Relaxed structures: Rh3Ta on amorphous Al2O3

The learned potential PET-MAD made the oxide and the electrode by melting and quenching. DFT then relaxed the atoms toward forces of 0.1 eV/Å.

A periodic stack of oxide and electrode (Al58O87Rh62Ta20), relaxed in r2SCAN:
227
Lattice="10.5 0 0 0 10.5 0 0 0 28.0766" pbc="T T T"
Al 1.905 5.875 0.032
O 8.28 2.189 0.275
O 0.264 6.369 0.382
Al 1.003 2.71 0.522
O 8.289 8.108 0.514
O 8.496 5.564 0.636
O 5.812 6.534 0.562
Al 7.889 9.941 0.625
O 2.708 2.17 0.899
O 1.315 9.186 1.115
Al 4.116 1.109 1.214
O 10.09 3.682 1.209
Al 4.588 5.482 1.314
O 3.634 9.872 1.298
O 0.243 1.166 1.371
O 2.978 6.116 1.547
Al 6.917 7.549 1.469
O 6.459 9.19 1.707
Al 9.946 5.393 1.794
Al 8.769 2.159 2.014
O 8.078 0.465 2.109
O 5.308 1.149 2.486
Al 2.331 9.419 2.542
O 7.405 3.217 2.689
O 5.309 4.799 2.727
O 0.657 6.032 2.978
Al 6.534 10.377 3.013
Al 0.283 0.722 3.067
O 6.917 6.82 3.077
Al 7.197 4.952 3.236
Al 2.338 6.324 3.15
O 8.945 5.321 3.399
O 2.039 0.391 3.504
O 9.931 2.203 3.525
Al 6.056 2.372 3.517
O 2.47 8.03 3.708
O 10.083 9.791 3.656
O 2.89 5.007 4.169
O 5.668 9.241 4.268
O 6.893 1.056 4.404
O 4.736 2.922 4.527
Al 4.695 4.721 4.469
Al 10.188 5.998 4.482
Al 6.178 7.549 4.492
O 6.633 4.56 4.89
O 4.877 6.47 4.995
Al 10.289 2.869 5.14
Al 2.149 0.685 5.307
O 0.058 7.538 5.301
Al 10.138 9.299 5.272
O 0.373 4.596 5.39
O 1.264 2.108 5.614
Al 2.031 8.094 5.563
O 3.851 0.818 5.849
Al 2.147 4.762 5.816
Al 4.906 9.882 5.79
O 8.723 2.571 5.938
O 7.242 7.681 5.906
O 1.313 9.699 5.856
Al 7.558 1.101 6.03
O 3.776 8.584 6.199
O 8.819 10.116 6.196
Al 4.539 2.491 6.285
Al 7.445 3.791 6.256
O 2.403 6.492 6.324
O 3.674 4.098 6.469
Al 4.144 6.875 6.596
O 6.341 2.438 6.693
O 6.34 10.256 6.782
O 8.108 5.197 7.026
Al 7.63 9.085 6.968
Al 7.164 6.584 7.383
O 5.456 6.501 7.648
O 7.916 7.951 8.276
Rh 9.186 4.282 8.594
Rh 3.931 3.498 8.663
Rh 6.76 2.607 9.113
Rh 4.635 10.123 9.107
Ta 2.843 1.334 9.24
Rh 1.135 3.462 9.205
Rh 2.485 5.744 9.638
Rh 4.837 6.878 9.673
Rh 1.24 10.059 9.713
Rh 10.37 6.404 9.975
Rh 9.395 2.357 10.231
Ta 8.463 8.016 10.235
Rh 2.739 8.232 10.314
Rh 9.419 10.347 10.443
Rh 6.869 0.198 10.477
Rh 5.701 4.58 10.508
Rh 4.73 2.166 10.839
Ta 8.27 4.786 10.759
Ta 2.831 3.802 11.159
Rh 1.149 1.74 11.305
Ta 5.268 8.848 11.256
Rh 3.362 0.068 11.506
Rh 6.757 6.79 11.539
Rh 7.151 2.584 11.623
Rh 0.264 4.149 11.727
Rh 0.125 8.553 12.013
Rh 4.163 5.998 12.06
Ta 1.428 6.367 12.07
Rh 9.245 6.394 12.479
Rh 7.971 9.271 12.542
Ta 9.038 1.24 12.687
Rh 5.694 0.556 12.922
Rh 2.997 8.299 12.865
Ta 1.304 10.433 13.017
Ta 5.197 3.652 13.14
Rh 3.143 1.923 13.398
Rh 8.8 3.916 13.36
Rh 2.676 4.561 13.837
Rh 5.859 8.189 13.82
Rh 0.596 2.622 13.983
Rh 6.503 5.58 13.985
Rh 7.176 2.351 14.327
Rh 0.179 5.391 14.461
Rh 9.689 9.848 14.533
Ta 3.916 9.934 14.502
Rh 1.018 7.855 14.634
Rh 8.535 7.444 14.681
Ta 3.914 6.656 14.751
Ta 7.147 10.263 14.962
Rh 4.944 1.514 15.448
Rh 1.637 0.445 15.475
Rh 4.795 4.314 15.83
Rh 8.354 4.748 15.816
Ta 9.584 1.572 15.857
Ta 2.631 2.898 15.889
Ta 6.822 6.71 16.411
Rh 5.35 9.041 16.429
Rh 2.236 5.603 16.495
Rh 2.769 8.456 16.468
Rh 0.278 3.748 16.556
Rh 7.232 2.073 16.812
Ta 10.295 6.676 16.77
Rh 8.136 8.989 16.935
Rh 0.244 9.331 16.977
Rh 4.465 6.677 17.455
Ta 3.167 0.377 17.631
Rh 4.763 2.347 17.888
Rh 6.36 4.578 17.942
Ta 6.492 0.02 18.232
Rh 9.164 0.71 18.204
Ta 8.811 3.628 18.266
Rh 1.91 2.616 18.371
Rh 8.432 6.271 18.415
Ta 3.692 4.506 18.535
Rh 1.391 7.625 18.649
Rh 0.619 5.046 18.759
Rh 3.876 8.931 18.816
Rh 6.481 8.08 18.862
Rh 1.239 10.484 19.041
Rh 9.582 8.566 19.127
Rh 6.92 2.107 19.44
Rh 10.162 2.573 19.87
Al 6.117 5.484 20.228
O 4.218 5.089 20.426
O 1.474 6.283 20.486
O 9.199 7.455 20.927
O 6.258 7.094 21.148
O 6.032 1.863 21.291
O 7.089 4.489 21.395
Al 2.936 5.825 21.376
Al 8.88 3.891 21.619
Al 0.1 6.642 21.552
Al 7.818 7.839 21.897
O 6.968 9.347 22.088
Al 6.084 0.34 22.178
O 3.599 7.186 22.304
Al 5.172 8.083 22.303
O 10.039 5.072 22.388
Al 6.446 3.165 22.45
O 4.574 9.815 22.533
O 2.229 5.131 22.86
O 0.739 7.543 22.929
O 8.2 3.105 23.137
O 3.779 1.905 23.452
O 8.478 7.373 23.535
O 6.413 1.4 23.593
Al 0.723 4.715 23.703
Al 2.308 6.855 23.709
Al 3.684 0.129 23.797
O 5.497 3.997 23.769
O 5.878 7.284 23.768
O 1.989 0.507 24.34
Al 5.278 5.664 24.34
Al 10.071 7.36 24.432
Al 7.765 2.102 24.514
Al 2.412 2.26 24.523
O 0.853 3.099 24.48
O 2.644 8.445 24.686
Al 5.056 2.204 24.772
O 0.807 6.08 24.837
O 3.693 6.16 24.922
Al 7.365 7.399 24.959
O 10.274 9.107 25.03
O 4.742 0.33 25.219
O 9.099 1.166 25.194
Al 1.434 9.626 25.218
O 7.275 9.154 25.515
O 6.561 2.364 25.78
Al 10.244 2.482 25.823
O 3.536 2.804 25.787
O 6.343 6.049 25.774
Al 8.898 9.962 25.826
Al 3.608 7.577 25.928
O 8.928 7.07 25.984
O 9.309 3.819 26.302
Al 5.771 9.893 26.288
O 4.527 8.75 26.854
O 1.79 9.916 26.9
O 0.669 1.743 27.093
Al 5.995 5.337 27.309
O 2.585 7.293 27.326
O 6.734 0.217 27.517
Al 3.496 3.166 27.549
O 9.38 10.074 27.525
Al 6.639 2.114 27.558
O 6.838 3.947 27.726
Al 9.23 6.897 27.708
O 1.878 4.146 27.789
O 4.37 4.731 27.796
Al 8.614 3.9 27.898
O 4.905 2.015 27.99
Al 2.814 8.98 28.01
Al 0.513 0.037 28.064

A periodic stack of oxide and electrode (Al58O87Rh62Ta20), relaxed in r2SCAN:
227
Lattice="10.5 0 0 0 10.5 0 0 0 27.4016" pbc="T T T"
O 9.27 0.826 -0.002
O 6.467 2.226 0.319
O 6.263 7.296 0.52
O 1.552 9.621 0.522
O 1.745 1.513 0.568
Al 1.494 7.78 0.684
Al 7.563 0.9 0.8
Al 10.144 9.8 0.87
O 3.433 7.761 0.963
O 4.457 3.438 1.08
Al 6.294 3.955 1.128
O 10.162 3.047 1.194
Al 0.765 4.532 1.236
O 1.488 6.261 1.587
O 10.348 8.142 1.609
Al 1.878 0.42 1.981
O 9.715 5.231 2.025
O 5.926 5.411 2.249
Al 6.509 7.058 2.302
O 7.972 0.479 2.402
Al 9.054 3.635 2.412
O 0.164 0.215 2.455
Al 3.441 3.188 2.525
O 7.316 3.504 2.487
O 1.976 4.128 2.551
Al 9.844 6.846 2.686
Al 3.729 8.109 2.661
O 2.97 1.541 3.003
O 2.893 9.605 3.026
O 8.103 7.192 3.101
O 5.452 8.307 3.073
Al 1.946 5.762 3.22
Al 9.301 0.82 3.443
O 3.366 6.677 3.71
O 9.38 2.588 3.806
Al 6.256 4.418 3.836
O 4.459 3.777 3.873
O 0.555 6.474 4.045
Al 3.439 0.352 4.215
O 5.207 0.268 4.621
O 8.294 4.992 4.663
O 6.059 6.082 4.745
Al 5.684 9.062 4.719
Al 7.791 6.695 4.879
O 6.697 3.023 5.047
O 9.069 0.133 5.06
Al 8.448 3.342 5.145
O 1.856 3.532 5.17
Al 4.404 6.515 5.221
Al 3.535 3.715 5.439
O 7.157 8.469 5.375
Al 5.82 1.64 5.704
O 9.305 7.414 5.696
O 4.351 8.266 5.652
O 2.654 0.037 5.755
Al 0.399 6.644 5.838
Al 8.752 9.076 5.852
O 4.177 2.212 6.17
O 3.914 5.214 6.22
O 9.437 2.596 6.417
Al 0.63 3.383 6.379
O 1.663 7.704 6.465
O 0.215 5.094 6.638
Al 2.924 8.954 6.641
O 6.97 0.986 6.819
Al 8.746 0.966 6.848
Al 3.016 1.194 7.202
O 1.447 2.156 7.434
O 9.168 9.82 7.366
Rh 4.704 4.654 8.379
Rh 6.453 8.346 8.585
Rh 5.592 0.647 8.727
Rh 0.511 5.071 8.723
Rh 1.782 7.596 8.696
Rh 3.039 9.977 8.949
Rh 9.304 8.841 9.185
Rh 7.75 5.473 9.276
Ta 1.217 2.594 9.386
Rh 7.375 2.334 9.567
Ta 2.892 5.563 9.619
Rh 3.762 2.361 9.667
Rh 9.82 0.964 9.98
Rh 5.282 6.537 10.229
Rh 9.431 3.658 10.311
Ta 5.025 9.315 10.385
Rh 0.95 9.507 10.427
Rh 7.519 10.317 10.446
Ta 5.868 3.978 10.538
Ta 0.143 6.904 10.564
Ta 7.602 7.57 10.619
Rh 2.992 7.944 11.194
Rh 1.304 4.485 11.296
Rh 2.877 0.329 11.49
Rh 5.558 1.268 11.488
Rh 9.326 8.976 11.847
Rh 0.502 1.969 12.041
Rh 7.563 5.394 11.989
Ta 8.171 1.993 12.054
Ta 3.318 2.771 12.147
Rh 3.581 5.412 12.169
Rh 6.649 9.402 12.715
Rh 9.707 4.207 12.796
Ta 5.467 7.114 12.813
Rh 5.62 3.833 13.028
Rh 0.584 6.714 12.995
Ta 1.177 9.204 12.996
Ta 4.247 10.011 13.524
Rh 9.003 0.194 13.784
Rh 3.105 7.548 13.817
Rh 1.736 3.816 13.873
Rh 1.923 0.972 13.965
Rh 6.421 1.309 14.082
Rh 8.55 7.895 14.061
Rh 7.795 3.529 14.418
Rh 4.024 2.448 14.581
Ta 10.149 2.435 14.619
Rh 6.895 5.95 14.55
Rh 4.234 5.271 14.947
Rh 9.577 5.58 15.033
Rh 1.679 5.888 15.328
Rh 5.229 7.987 15.445
Ta 7.287 9.582 15.492
Rh 0.154 8.07 15.579
Rh 2.497 9.413 15.635
Rh 0.19 0.193 15.932
Rh 4.802 0.374 15.871
Rh 8.239 1.532 16.152
Rh 2.324 1.504 16.435
Rh 5.842 3.048 16.363
Rh 0.557 3.655 16.625
Rh 7.922 7.048 16.662
Ta 3.222 3.829 16.848
Ta 8.393 4.197 16.85
Ta 5.729 5.658 16.94
Ta 3.016 7.165 16.968
Ta 0.145 6.272 17.485
Rh 9.06 9.481 17.543
Rh 6.551 0.187 17.806
Rh 4.244 9.29 17.805
Rh 1.254 8.634 18.063
Ta 9.808 1.409 18.184
Rh 4.206 1.553 18.177
Rh 7.428 2.642 18.514
Ta 6.607 8.308 18.466
Rh 1.533 2.401 18.745
Rh 2.176 5.254 18.662
Rh 4.981 3.962 18.77
Rh 9.881 4.123 18.933
Rh 7.372 5.377 18.935
Rh 4.634 6.69 18.902
Rh 9.243 7.404 19.11
Al 3.418 10.149 19.889
O 1.763 9.717 20.178
O 9.577 0.872 20.359
O 7.195 8.56 20.353
O 7.068 0.903 20.511
O 4.054 1.336 20.483
Al 8.382 2.284 20.773
Al 8.246 9.99 20.823
O 1.473 1.89 20.927
O 4.467 3.9 20.872
O 9.535 3.712 21.056
Al 7.21 6.857 21.127
Al 3.151 2.718 21.206
O 4.6 9.631 21.209
Al 0.558 10.495 21.151
Al 5.518 0.691 21.318
O 5.237 6.803 21.378
O 9.761 9.17 21.519
Al 0.588 3.254 21.662
O 2.011 4.283 21.767
Al 5.257 5.077 21.822
O 7.022 5.055 21.831
Al 4.415 8.179 22.119
O 8.15 2.402 22.593
O 7.699 10.049 22.556
O 7.834 7.367 22.723
O 5.802 1.508 22.842
O 1.024 0.01 22.944
Al 8.025 4.139 22.977
O 3.339 2.592 23.076
O 2.918 8.302 23.118
Al 8.94 8.808 23.147
Al 2.86 4.29 23.303
O 0.418 2.707 23.373
Al 7.499 0.999 23.546
O 4.48 5.042 23.466
O 5.308 8.426 23.591
Al 1.432 8.989 23.772
O 9.324 4.829 23.972
Al 0.292 1.113 24.128
Al 4.605 1.877 24.062
Al 6.77 7.696 24.11
O 10.427 8.13 24.076
O 9.21 0.457 24.423
O 6.998 4.109 24.506
Al 0.202 3.953 24.594
O 1.768 4.843 24.566
Al 3.895 9.094 24.558
O 4.364 0.281 24.652
O 7.999 8.65 24.877
Al 5.378 4.83 25.064
O 6.871 0.69 25.178
O 6.281 6.464 25.287
O 2.25 9.472 25.284
O 4.708 3.091 25.487
Al 8.376 4.466 25.649
O 1.071 1.346 25.677
Al 10.037 7.601 25.763
O 9.716 3.301 25.934
Al 8.36 10.165 25.907
O 4.777 8.718 26.077
Al 2.19 5.531 26.189
O 3.966 5.854 26.248
O 8.913 6.252 26.193
Al 5.551 10.364 26.15
O 1.179 7.035 26.439
Al 2.273 0.308 26.61
O 9.649 9.037 26.694
Al 7.273 6.478 26.764
O 4.121 0.712 27.062
Al 0.166 2.167 27.137
Al 4.764 2.336 27.139
O 1.447 4.256 27.067
O 7.099 4.729 27.088
Al 4.608 7.333 27.105
O 6.97 10.033 27.255

A periodic stack of oxide and electrode (Al58O87Rh62Ta20), relaxed in r2SCAN:
227
Lattice="10.5 0 0 0 10.5 0 0 0 28.1755" pbc="T T T"
O 8.311 7.916 0.062
O 0.596 0.264 0.228
O 6.027 10.197 0.278
O 8.24 1.508 0.407
O 5.685 7.031 0.374
Al 6.446 5.485 0.619
Al 6.616 8.498 0.56
Al 9.377 6.697 0.79
Al 9.768 1.019 1.083
Al 2.068 0.991 1.24
Al 3.392 5.636 1.223
O 4.944 4.614 1.319
Al 1.89 8.317 1.423
Al 7.069 0.51 1.696
O 7.921 5.885 1.673
O 0.399 7.231 1.681
O 3.085 2.324 1.96
O 6.024 1.841 2.203
Al 4.749 2.986 2.228
O 2.133 4.81 2.247
O 3.149 7.232 2.175
O 6.906 9.16 2.21
O 2.218 9.93 2.211
O 0.568 1.692 2.253
O 8.847 0.407 2.491
Al 0.938 5.946 2.934
O 9.926 5.086 3.187
Al 2.346 3.221 3.353
Al 8.242 5.61 3.367
Al 10.063 0.989 3.607
O 4.102 3.723 3.783
Al 6.758 8.603 3.852
Al 2.245 10.361 3.949
Al 3.429 7.421 4.016
O 7.925 7.182 4.129
O 5.323 7.597 4.217
O 1.493 6.979 4.263
O 2.674 1.516 4.402
O 7.885 4.246 4.475
O 0.537 10.279 4.502
O 1.292 4.015 4.638
O 9.688 2.27 4.669
O 3.211 9.1 4.678
Al 9.889 4.121 4.801
O 6.975 10.021 4.828
Al 4.113 4.495 5.348
O 3.705 6.174 5.301
O 5.43 2.023 5.608
Al 6.736 3.419 5.58
O 9.738 5.781 5.67
Al 8.487 7.051 5.817
Al 3.671 1.734 5.888
O 5.736 4.855 5.939
Al 5.369 6.787 5.864
Al 0.7 6.97 5.892
Al 6.643 0.695 6.04
O 9.761 8.186 6.043
Al 0.192 9.626 6.158
Al 9.472 2.003 6.447
O 7.72 2.159 6.384
O 3.157 3.398 6.408
Al 1.489 4.035 6.45
Al 3.255 9.149 6.51
O 1.57 8.559 6.638
O 10.382 3.444 6.744
O 6.952 7.316 6.652
O 3.312 0.345 6.86
O 9.949 0.439 6.976
O 1.528 5.74 7.008
O 4.618 8.116 6.979
O 6.477 10.284 7.502
Al 6.199 8.571 7.838
Ta 1.664 6.161 8.95
Rh 9.561 0.132 9.095
Rh 6.953 5.425 9.226
Rh 0.8 8.415 9.213
Rh 2.659 0.001 9.332
Rh 6.936 0.73 9.419
Rh 8.587 3.241 9.405
Rh 3.919 4.818 9.425
Rh 3.637 7.815 9.415
Rh 9.665 5.96 9.616
Rh 3.407 2.369 10.016
Rh 0.735 1.723 10.066
Ta 6.104 3.132 10.148
Rh 6.4 8.448 10.248
Ta 8.877 8.542 10.236
Rh 1.224 4.173 10.437
Ta 4.852 0.099 10.545
Ta 5.295 6.15 10.929
Ta 2.161 8.99 11.334
Rh 2.683 6.322 11.428
Rh 7.884 1.833 11.629
Ta 9.116 4.285 11.572
Rh 7.691 6.457 11.608
Rh 0.198 7.359 11.727
Rh 10.242 10.388 11.736
Ta 3.333 3.904 12.04
Rh 2.328 0.839 12.07
Rh 4.497 8.299 12.174
Rh 4.828 1.831 12.383
Rh 6.286 4.146 12.407
Rh 0.019 2.444 12.527
Rh 6.318 10.083 12.738
Rh 8.497 8.617 12.829
Rh 0.898 5.09 13.013
Rh 4.518 5.798 13.489
Rh 8.961 6.019 13.724
Rh 2.412 7.71 13.739
Rh 8.752 0.571 13.78
Ta 0.253 8.86 13.936
Ta 3.836 10.182 13.909
Rh 2.359 2.819 14.047
Rh 8.271 3.49 14.013
Rh 6.535 7.499 13.994
Rh 6.493 1.69 14.296
Rh 0.801 0.753 14.5
Ta 0.059 3.647 14.99
Rh 6.462 5.123 15.09
Ta 2.75 5.166 15.087
Rh 4.64 3.3 15.224
Ta 6.893 9.831 15.325
Rh 0.562 6.579 15.433
Rh 4.428 8.056 15.436
Rh 8.727 8.02 15.551
Rh 3.131 1.005 15.881
Rh 8.502 1.894 16.077
Rh 1.727 9.174 16.171
Rh 8.768 5.134 16.278
Rh 5.669 1.256 16.644
Ta 9.841 10.21 16.663
Rh 0.747 2.016 16.893
Ta 6.654 7.034 16.86
Rh 4.465 5.355 16.973
Rh 6.804 3.628 17.298
Rh 1.149 4.719 17.326
Ta 2.536 7.087 17.397
Ta 4.545 9.589 17.396
Ta 3.542 2.93 17.745
Ta 9.804 6.842 17.846
Rh 7.966 9.012 18.052
Ta 9.266 3.362 18.196
Rh 2.281 0.518 18.331
Rh 7.566 1.342 18.475
Rh 0.437 8.815 18.601
Rh 7.654 5.734 18.825
Rh 5.183 7.27 18.757
Rh 10.141 0.951 18.949
Rh 4.781 1.074 19.093
Rh 1.473 2.961 19.209
Rh 5.208 3.837 19.207
Rh 2.989 8.686 19.193
Rh 2.912 5.414 19.255
Rh 10.426 5.163 19.62
Al 8.386 9.396 20.548
O 10.412 8.477 20.829
O 9.532 0.293 20.97
Al 8.129 1.603 21
O 6.905 5.569 21.044
O 3.133 6.055 21.33
O 7.195 0.036 21.437
O 2.471 9.545 21.364
O 4.673 0.814 21.456
O 1.302 1.347 21.546
O 6.872 2.909 21.5
O 9.588 5.542 21.543
O 5.175 8.277 21.546
Al 0.61 10.003 21.518
Al 3.325 7.853 21.566
O 9.261 2.893 21.703
O 3.645 3.21 21.739
Al 8.073 4.365 21.743
Al 2.934 0.761 21.826
Al 6.501 7.069 21.828
Al 9.671 7.28 21.847
O 8.032 8.007 21.785
Al 5.228 2.501 21.943
Al 5.686 9.94 22.048
Al 2.814 4.628 22.337
Al 0.359 2.597 22.379
O 1.085 4.218 22.745
O 2.947 7.651 23.333
O 0.603 9.632 23.273
O 0.038 6.998 23.402
O 8.298 4.913 23.499
Al 10.181 5.236 23.488
O 2.894 0.77 23.614
O 5.965 6.742 23.554
O 5.321 2.32 23.711
O 5.36 9.955 23.771
O 3.698 4.954 23.916
O 0.245 1.954 24.02
Al 4.205 6.655 24.155
Al 1.318 8.055 24.209
Al 1.306 0.359 24.377
Al 4.418 0.969 24.522
Al 7.087 5.709 24.549
Al 4.724 3.669 24.749
O 10.385 4.686 25.236
O 5.964 4.683 25.32
Al 5.433 9.072 25.35
O 1.85 9.345 25.385
O 3.696 2.468 25.538
Al 0.074 2.798 25.608
O 1.657 6.735 25.611
O 4.31 7.638 25.667
O 8.222 6.367 25.772
O 6.943 8.775 26.043
O 4.62 10.489 26.02
O 1.108 1.115 26.072
O 9.944 8.945 26.349
O 8.975 3.019 26.4
Al 8.459 8.089 26.432
Al 8.899 4.878 26.574
Al 2.471 2.125 26.693
Al 1.159 5.342 26.669
Al 2.836 7.48 26.712
O 1.407 3.53 26.776
Al 0.889 9.755 26.882
O 5.929 2.19 27.194
Al 5 0.793 27.533
Al 7.535 2.685 27.452
O 7.482 4.476 27.744
O 10.114 5.658 27.681
O 2.69 5.956 27.771
O 2.087 8.623 27.872
O 3.204 1.133 27.963

A periodic stack of oxide and electrode (Al58O87Rh62Ta20), relaxed in r2SCAN:
227
Lattice="10.5 0 0 0 10.5 0 0 0 27.3637" pbc="T T T"
O 8.072 3.411 0.014
O 9.016 5.997 0.028
O 8.304 0.683 0.208
Al 5.011 5.396 0.398
O 5.415 3.59 0.559
O 5.997 6.811 0.621
Al 7.778 7.254 0.567
O 3.292 5.505 0.892
O 4.689 0.955 1.029
O 3.869 8.76 1.034
O 0.763 6.574 1.238
Al 2.204 7.827 1.15
Al 3.017 10.394 1.232
Al 0.851 2.306 1.373
Al 7 3.482 1.442
O 7.143 8.838 1.473
O 1.667 3.738 1.823
Al 5.44 8.353 1.833
O 1.523 9.381 1.809
Al 8.635 0.96 1.892
O 2.263 1.355 1.968
O 8.524 7.001 2.247
O 7.103 1.85 2.305
O 9.952 2.066 2.447
Al 2.196 5.358 2.422
O 6.809 4.824 2.474
O 9.358 10.041 2.528
Al 5.505 1.065 2.598
Al 10.195 6.583 2.685
O 2.665 7.083 2.761
Al 8.327 8.695 2.856
Al 2.841 2.738 3.085
O 5.423 9.884 3.076
O 5.287 7.318 3.327
O 3.353 4.429 3.465
Al 0.704 9.463 3.472
O 0.671 5.475 3.631
O 4.472 2.029 3.655
Al 6.549 6.039 3.689
O 10.091 8.023 3.794
Al 10.452 1.885 4.173
Al 3.485 7.706 4.219
O 1.635 2.394 4.358
O 2.293 9.118 4.404
O 7.585 8.716 4.482
O 0.104 0.194 4.683
Al 5.98 9.482 4.742
O 7.92 6.161 4.94
Al 3.95 4.885 5.046
O 5.613 5.311 5.025
O 9.185 2.532 5.213
O 6.276 0.669 5.311
Al 1.119 5.645 5.35
O 2.864 6.282 5.338
Al 8.991 7.627 5.326
Al 4.921 2.019 5.461
O 4.484 8.803 5.518
Al 7.674 1.696 5.932
O 6.48 3.029 5.923
O 3.76 3.411 5.969
Al 2.946 9.793 5.957
O 3.429 1.011 6.095
Al 2.167 2.515 6.105
Al 7.025 4.862 6.065
O 0.015 6.766 6.086
O 1.024 4.109 6.218
Al 10.282 0.058 6.486
O 9.427 8.889 6.558
Al 10.019 3.27 6.783
O 0.706 1.697 6.866
O 8.573 4.407 6.937
O 1.394 9.481 6.901
O 8.678 0.778 7.04
Al 0.312 8.01 7.351
Rh 6.777 6.714 7.947
Rh 4.781 8.588 8.132
Rh 5.334 4.162 8.305
Rh 3.132 6.068 8.486
Rh 7.702 9.223 8.544
Rh 4.03 1.634 8.68
Ta 7.913 4.493 8.809
Rh 9.057 2.129 8.889
Rh 1.281 2.348 8.981
Rh 2.373 9.22 8.951
Rh 0.855 6.844 9.407
Rh 6.569 2.16 9.605
Rh 8.735 6.782 9.637
Rh 10.246 9.409 9.587
Ta 5.652 10.341 9.636
Ta 3.154 3.903 9.698
Rh 10.236 4.463 9.735
Ta 5.217 6.482 9.787
Ta 2.417 0.681 10.443
Rh 8.225 0.239 10.77
Rh 6.786 8.267 10.849
Rh 4.083 8.643 10.838
Rh 5.8 4.343 10.963
Rh 2.882 6.03 11.234
Ta 9.614 2.559 11.265
Ta 1.364 8.274 11.383
Rh 4.292 2.086 11.469
Rh 0.298 0.315 11.805
Rh 1.651 3.455 11.77
Rh 9.257 8.456 11.785
Ta 7.73 5.999 11.863
Rh 0.207 5.841 11.962
Rh 7.237 2.352 12.118
Rh 5.827 10.371 12.307
Rh 5.166 6.709 12.523
Rh 2.799 9.829 12.893
Rh 8.929 4.198 13.243
Ta 3.828 4.591 13.272
Ta 8.395 10.444 13.344
Ta 2.429 1.697 13.465
Rh 7.215 8.092 13.577
Rh 6.314 4.41 13.686
Rh 2.039 7.104 13.686
Rh 10.377 1.999 13.86
Ta 9.882 7.288 13.928
Rh 5.039 2.006 13.998
Rh 4.643 8.762 14.121
Ta 0.951 4.527 14.26
Rh 0.461 9.654 14.273
Rh 7.591 2.372 14.681
Rh 6.555 10.425 15.023
Rh 8.071 5.997 15.176
Rh 5.461 6.474 15.243
Rh 3.109 2.962 15.538
Rh 3.007 5.518 15.636
Rh 2.751 0.182 15.685
Rh 9.451 3.868 15.761
Rh 8.723 8.59 15.913
Rh 9.079 0.679 15.951
Ta 5.653 3.869 16.142
Rh 0.435 6.456 16.096
Rh 2.696 8.048 16.066
Ta 0.843 1.768 16.285
Rh 5.125 9.014 16.615
Rh 4.974 1.273 16.742
Ta 0.504 9.218 16.855
Rh 1.301 4.111 17.122
Rh 7.471 2.262 17.317
Rh 6.974 7.143 17.306
Ta 7.16 10.237 17.632
Ta 9.067 5.829 17.71
Ta 4.419 6.78 17.69
Rh 3.829 4.347 17.897
Rh 2.75 1.77 18.027
Rh 9.528 3.267 18.239
Rh 10.418 0.614 18.297
Rh 6.608 4.645 18.257
Ta 3.732 10.021 18.618
Rh 2.144 8.211 18.709
Rh 8.791 8.727 18.658
Rh 5.249 2.387 18.914
Rh 5.729 8.496 19.26
O 9.664 6.138 19.626
Al 9.206 4.499 20.237
O 0.255 0.738 20.38
O 3.216 0.253 20.563
O 1.304 8.395 20.841
Al 1.512 10.168 20.817
Al 10.26 7.259 20.903
O 9.022 8.573 20.906
Al 3.897 1.986 20.997
O 8.113 2.063 20.953
O 10.459 3.533 21.145
Al 9.775 1.865 21.224
O 5.32 3.247 21.22
O 7.835 4.704 21.344
O 1.238 6.071 21.355
O 6.414 7.631 21.409
O 2.879 3.445 21.618
Al 7.015 3.153 21.666
Al 1.381 4.362 21.791
Al 2.374 7.33 21.998
Al 7.681 8.79 22.044
O 3.695 6.082 22.138
Al 4.375 4.451 22.194
O 3.785 8.511 22.18
Al 7.589 6.212 22.336
O 9.447 6.413 22.33
O 1.727 0.014 22.587
Al 5.046 7.228 22.58
O 4.304 1.194 22.728
O 7.24 10.269 22.724
O 5.989 5.488 22.83
Al 3.474 10.119 22.82
O 9.737 1.303 22.944
O 6.868 2.452 23.361
Al 8.02 1.069 23.482
O 0.947 4.68 23.494
O 7.664 7.674 23.521
Al 0.151 6.303 23.615
O 1.43 7.604 23.651
Al 0.684 0.78 23.765
Al 5.175 2.204 23.922
O 4.549 3.844 23.897
O 5.182 7.198 24.411
O 3.384 9.568 24.548
O 1.312 2.203 24.658
Al 5.376 5.364 24.651
Al 0.554 3.812 24.953
Al 6.819 7.655 25.093
Al 1.806 8.727 25.08
O 8.282 0.817 25.224
O 9.906 6.103 25.165
O 0.858 10.263 25.186
O 9.368 3.461 25.324
O 7.004 5.651 25.439
O 4.974 1.483 25.56
O 6.002 9.495 25.834
Al 4.421 10.233 25.805
Al 8.512 4.911 26.076
O 4.339 5.136 26.102
Al 1.674 1.284 26.172
O 1.197 4.807 26.32
O 8.02 8.255 26.371
Al 7.634 10.024 26.383
Al 8.934 2.055 26.477
O 1.574 7.743 26.574
O 2.91 0.138 26.798
O 2.891 2.743 26.802
Al 2.812 4.516 26.847
Al 0.259 6.372 26.793
O 0.249 1.838 27.143
Al 4.538 2.225 27.165
